Relaxed structures: Fddd TiSi2(001) on Fm-3m Cu(100)

5 cells of TiSi2(001) on 15 of Cu(100), with [010] along [01-2]; the film is strained by +0.2% and −3.0% in the plane and +0.6% along its normal. The learned potential PET-MAD placed the film on the substrate, for up to three pairs of terminations. DFT then relaxed up to 6 Å on each side of the interface, with the rest of the substrate held and the rest of the film rigid, and the same atoms of each slab alone.

The interface (105 Cu, 60 Si and 30 Ti atoms), relaxed in r2SCAN+rVV10:
195
Lattice="2.5239 7.5718 0 -12.6197 0 0 0 0 38.4" pbc="T T F"
Cu -10.096 2.523 7.573
Cu -7.572 2.523 7.573
Cu -5.048 2.523 7.573
Cu -2.524 2.523 7.573
Cu 0 2.523 7.573
Cu -10.096 5.047 7.573
Cu -7.572 5.047 7.573
Cu -5.048 5.047 7.573
Cu -2.524 5.047 7.573
Cu 0 5.047 7.573
Cu -7.572 7.57 7.573
Cu -5.048 7.57 7.573
Cu -2.524 7.57 7.573
Cu 0 7.57 7.573
Cu 2.524 7.57 7.573
Cu -11.358 1.261 9.291
Cu -8.834 1.261 9.291
Cu -6.31 1.261 9.291
Cu -3.787 1.261 9.291
Cu -1.263 1.261 9.291
Cu -8.834 3.784 9.291
Cu -6.31 3.784 9.291
Cu -3.787 3.784 9.291
Cu -1.263 3.784 9.291
Cu 1.261 3.784 9.291
Cu -8.834 6.308 9.291
Cu -6.311 6.308 9.291
Cu -3.787 6.308 9.291
Cu -1.263 6.308 9.291
Cu 1.261 6.308 9.291
Cu -10.095 0.001 11.069
Cu -7.571 0.001 11.069
Cu -5.047 0.001 11.069
Cu -2.523 0.001 11.069
Cu 0.001 0.001 11.069
Cu -10.095 2.525 11.069
Cu -7.571 2.525 11.069
Cu -5.047 2.525 11.069
Cu -2.523 2.525 11.069
Cu 0.001 2.525 11.069
Cu -10.095 5.049 11.069
Cu -7.571 5.049 11.069
Cu -5.047 5.049 11.069
Cu -2.523 5.049 11.069
Cu 0.001 5.049 11.069
Cu -11.358 1.262 12.823
Cu -8.834 1.262 12.823
Cu -6.31 1.262 12.823
Cu -3.786 1.262 12.823
Cu -1.262 1.262 12.823
Cu -8.834 3.786 12.823
Cu -6.31 3.786 12.823
Cu -3.786 3.786 12.823
Cu -1.262 3.786 12.823
Cu 1.262 3.786 12.823
Cu -8.834 6.31 12.823
Cu -6.31 6.31 12.823
Cu -3.786 6.31 12.823
Cu -1.262 6.31 12.823
Cu 1.262 6.31 12.823
Cu -10.098 0.006 14.581
Cu -7.521 0.023 14.61
Cu -10.113 2.506 14.603
Cu -7.556 2.542 14.604
Cu -5.052 2.549 14.613
Cu -2.526 2.523 14.603
Cu 0 2.497 14.611
Cu -10.144 5.025 14.607
Cu -7.566 5.041 14.581
Cu -0.002 5.048 14.631
Cu -5.036 5.093 14.593
Cu -2.518 5.099 14.636
Cu -10.107 7.524 14.593
Cu -0.006 7.518 14.634
Cu -2.523 7.569 14.63
Cu -1.219 1.134 16.341
Cu -3.793 1.248 16.319
Cu -8.804 1.271 16.328
Cu -8.865 3.779 16.328
Cu -1.259 3.792 16.322
Cu -3.835 3.91 16.344
Cu -8.855 6.268 16.298
Cu -6.279 6.349 16.3
Cu -11.373 1.192 16.405
Cu -6.269 1.348 16.443
Cu 1.219 3.7 16.433
Cu -6.303 3.853 16.412
Cu 1.225 6.192 16.553
Cu -1.256 6.305 16.561
Cu -3.739 6.425 16.553
Cu -2.529 2.518 17.803
Cu -10.095 2.421 18.113
Cu -7.605 2.627 18.118
Cu -7.636 5.109 18.077
Cu -7.499 7.522 18.064
Cu -7.599 0.179 18.234
Cu -10.06 4.86 18.233
Cu -4.857 0.313 18.262
Cu -0.12 2.134 18.323
Cu -4.942 2.892 18.319
Cu -0.176 4.718 18.261
Cu -5.225 5.323 18.266
Cu -9.901 7.282 18.269
Cu -2.248 0.116 18.384
Cu -2.781 4.924 18.378
Si -8.81 5.982 20.107
Si -6.327 6.618 20.097
Ti -2.515 2.51 20.247
Si -4.342 4.351 20.247
Si -0.686 0.669 20.254
Ti -10.64 1.054 20.31
Si -7.796 1.464 20.26
Si -5.299 1.823 20.326
Si 0.27 3.201 20.324
Si -9.848 3.563 20.257
Ti -7.007 3.973 20.31
Si -1.501 5.091 20.296
Ti 1.102 5.687 20.311
Ti -3.611 6.908 20.31
Si -1.008 7.502 20.296
Ti -5.3 5.528 22.332
Ti -9.83 7.064 22.337
Si -6.979 0.497 22.421
Si -1.613 1.499 22.42
Si -11.544 2.074 22.421
Ti -8.827 2.51 22.378
Si -6.111 2.946 22.421
Si -3.421 3.521 22.419
Si -10.675 4.522 22.421
Si -7.984 5.075 22.385
Si -2.596 5.977 22.43
Si 0.085 6.615 22.432
Si -7.145 7.518 22.384
Ti -4.282 0.982 22.478
Ti -0.752 4.038 22.477
Si -10.174 2.224 24.541
Si -7.48 2.796 24.542
Si -6.641 5.242 24.526
Si -3.961 5.814 24.533
Si 1.45 6.777 24.535
Si -8.488 7.349 24.527
Ti -8.338 0.233 24.56
Si -5.661 0.696 24.569
Si -2.925 1.272 24.574
Ti -0.245 1.767 24.564
Ti -4.789 3.252 24.564
Si -2.11 3.746 24.573
Si 0.627 4.323 24.569
Ti -9.315 4.787 24.56
Ti -1.255 6.295 24.564
Ti -2.013 0.238 26.684
Si -11.94 0.707 26.682
Si -9.246 1.285 26.68
Ti -6.556 1.752 26.684
Si -3.864 2.221 26.682
Si -1.169 2.799 26.68
Ti -11.099 3.267 26.684
Si -8.407 3.736 26.682
Si -5.712 4.314 26.68
Ti -3.022 4.781 26.684
Si -0.33 5.25 26.682
Si -10.255 5.828 26.68
Ti -7.565 6.295 26.684
Si -4.873 6.764 26.682
Si -2.179 7.342 26.68
Si -0.642 0.511 28.8
Ti -10.594 0.996 28.815
Si -7.924 1.483 28.801
Si -5.185 2.025 28.8
Ti -2.517 2.51 28.815
Si 0.152 2.997 28.801
Si -9.728 3.54 28.8
Ti -7.06 4.025 28.815
Si -4.391 4.512 28.801
Si -1.651 5.054 28.8
Ti 1.017 5.539 28.815
Si -8.934 6.026 28.801
Si -6.195 6.568 28.8
Ti -3.526 7.053 28.815
Si -0.857 7.54 28.801
Si -7.032 0.571 30.913
Si -1.532 1.425 30.913
Si -11.575 2.085 30.913
Si -6.075 2.939 30.913
Si -3.498 3.599 30.913
Si -10.618 4.453 30.913
Si -8.041 5.114 30.913
Si -2.541 5.968 30.913
Si 0.035 6.628 30.913
Si -7.084 7.482 30.913
Ti -4.282 0.999 30.954
Ti -8.825 2.513 30.954
Ti -0.749 4.028 30.954
Ti -5.292 5.542 30.954
Ti -9.835 7.056 30.954

The strained slab of Fddd TiSi2(001) alone (60 Si and 30 Ti atoms), relaxed in r2SCAN+rVV10:
90
Lattice="2.5239 7.5718 0 -12.6197 0 0 0 0 24" pbc="T T F"
Si -0.681 0.555 6.655
Ti -10.594 0.99 6.65
Si -7.888 1.426 6.654
Si -5.224 2.069 6.655
Ti -2.517 2.505 6.65
Si 0.189 2.94 6.654
Si -9.767 3.584 6.655
Ti -7.061 4.019 6.65
Si -4.354 4.455 6.654
Si -1.69 5.098 6.655
Ti 1.016 5.533 6.65
Si -8.897 5.969 6.654
Si -6.233 6.612 6.655
Ti -3.527 7.048 6.65
Si -0.821 7.483 6.654
Si -6.968 0.517 8.792
Ti -4.285 0.99 8.788
Si -1.601 1.463 8.792
Si -11.512 2.031 8.792
Ti -8.828 2.504 8.788
Si -6.144 2.977 8.792
Si -3.435 3.546 8.792
Ti -0.751 4.018 8.788
Si -10.687 4.491 8.792
Si -7.978 5.06 8.792
Ti -5.294 5.533 8.788
Si -2.611 6.006 8.792
Si 0.099 6.574 8.792
Ti -9.837 7.047 8.788
Si -7.154 7.52 8.792
Ti -8.323 0.232 10.932
Si -5.636 0.706 10.932
Si -2.934 1.273 10.933
Ti -0.246 1.747 10.932
Si -10.179 2.221 10.932
Si -7.477 2.787 10.933
Ti -4.79 3.261 10.932
Si -2.102 3.735 10.932
Si 0.599 4.301 10.933
Ti -9.333 4.775 10.932
Si -6.645 5.249 10.932
Si -3.944 5.816 10.933
Ti -1.256 6.29 10.932
Si 1.431 6.764 10.932
Si -8.487 7.33 10.933
Ti -2.014 0.232 13.057
Si -11.942 0.701 13.054
Si -9.247 1.279 13.052
Ti -6.557 1.746 13.057
Si -3.865 2.216 13.054
Si -1.171 2.793 13.052
Ti -11.1 3.261 13.057
Si -8.408 3.73 13.054
Si -5.714 4.307 13.052
Ti -3.023 4.775 13.057
Si -0.332 5.244 13.054
Si -10.257 5.822 13.052
Ti -7.567 6.289 13.057
Si -4.875 6.758 13.054
Si -2.18 7.336 13.052
Si -0.643 0.505 15.173
Ti -10.595 0.99 15.188
Si -7.926 1.477 15.174
Si -5.186 2.019 15.173
Ti -2.518 2.504 15.188
Si 0.151 2.991 15.174
Si -9.729 3.534 15.173
Ti -7.061 4.019 15.188
Si -4.392 4.506 15.174
Si -1.653 5.048 15.173
Ti 1.015 5.533 15.188
Si -8.935 6.02 15.174
Si -6.196 6.562 15.173
Ti -3.528 7.047 15.188
Si -0.859 7.534 15.174
Si -7.033 0.565 17.286
Ti -4.284 0.993 17.327
Si -1.533 1.419 17.285
Si -11.576 2.079 17.286
Ti -8.827 2.507 17.327
Si -6.076 2.933 17.285
Si -3.5 3.593 17.286
Ti -0.75 4.022 17.327
Si -10.619 4.447 17.285
Si -8.043 5.108 17.286
Ti -5.293 5.536 17.327
Si -2.543 5.962 17.285
Si 0.034 6.622 17.286
Ti -9.836 7.05 17.327
Si -7.086 7.476 17.285
